Relaxed surfaces of Pd5TlP (P4/mmm)

Miller indices refer to the conventional cell with roughly a = 4.0 Å, c = 7.1 Å. A slab's termination, or an adsorbate's site, needn't be the most stable one. Unless it was free, the lattice is the bulk crystal's, which may come from another functional.

A (110) slab (4 P, 20 Pd and 4 Tl atoms), relaxed in r2SCAN with the first 16 atoms held:
28
Lattice="5.6029 0 0 0 7.0739 0 0 0 25.6058" pbc="T T F"
Tl 2.801 0 5.931
Pd 0 0 6.068
Pd 1.388 2.1 7.39
Pd 4.215 2.1 7.39
Pd 1.388 4.974 7.39
Pd 4.215 4.974 7.39
P 2.801 3.537 8.615
Tl 0 0 8.788
Pd 2.801 0 8.794
Pd 1.401 2.146 10.152
Pd 4.202 2.146 10.152
Pd 1.401 4.928 10.152
Pd 4.202 4.928 10.152
Pd 0 0 11.553
Tl 2.801 0 11.553
P 0 3.537 11.553
Pd 1.395 2.125 12.935
Pd 4.208 2.125 12.935
Pd 1.395 4.949 12.935
Pd 4.208 4.949 12.935
Pd 2.801 0 14.346
P 2.801 3.537 14.313
Tl 0 0 14.562
Pd 1.428 2.143 15.685
Pd 4.175 2.143 15.685
Pd 1.428 4.931 15.685
Pd 4.175 4.931 15.685
P 0 3.537 16.797

A (110) slab with S added as an adsorbate (8 P, 40 Pd, 1 S and 8 Tl atoms), relaxed in r2SCAN with the first 30 atoms held:
57
Lattice="5.6029 7.0739 0 -5.6029 7.0739 0 0 0 25.6058" pbc="T T F"
P 0 3.537 6.29
P 0 10.611 6.29
Pd -1.426 2.14 7.401
Pd 1.426 2.14 7.401
Pd -1.426 4.934 7.401
Pd 1.426 4.934 7.401
Pd -1.426 9.213 7.401
Pd 1.426 9.213 7.401
Pd -1.426 12.008 7.401
Pd 1.426 12.008 7.401
Tl 0 0 8.555
Tl 0 7.074 8.555
P -2.801 3.537 8.764
P 2.801 3.537 8.764
Pd -2.801 7.074 8.76
Pd 2.801 7.074 8.76
Pd -1.401 2.146 10.152
Pd 1.401 2.146 10.152
Pd -1.401 4.928 10.152
Pd 1.401 4.928 10.152
Pd -1.401 9.22 10.152
Pd 1.401 9.22 10.152
Pd -1.401 12.001 10.152
Pd 1.401 12.001 10.152
Pd 0 0 11.553
P 0 3.537 11.553
Tl -2.801 7.074 11.553
Pd 0 7.074 11.553
Tl 2.801 7.074 11.553
P 0 10.611 11.553
Pd -1.396 9.232 12.943
Pd 1.396 9.232 12.943
Pd -1.396 11.99 12.943
Pd 1.396 11.99 12.943
Pd -1.42 2.159 12.961
Pd 1.42 2.159 12.961
Pd -1.42 4.914 12.961
Pd 1.42 4.914 12.961
Tl 0 0.043 14.308
Tl 0 7.03 14.308
Pd -2.801 7.074 14.334
Pd 2.801 7.074 14.334
P -2.772 10.611 14.445
P 2.772 10.611 14.445
Pd -1.377 9.178 15.69
Pd 1.377 9.178 15.69
Pd -1.377 12.044 15.69
Pd 1.377 12.044 15.69
Pd -1.42 2.134 15.784
Pd 1.42 2.134 15.784
Pd -1.42 4.939 15.784
Pd 1.42 4.939 15.784
Pd 0 0.007 17.007
Pd 0 7.067 17.007
S 0 3.537 17.097
Tl -2.801 7.074 17.183
Tl 2.801 7.074 17.183
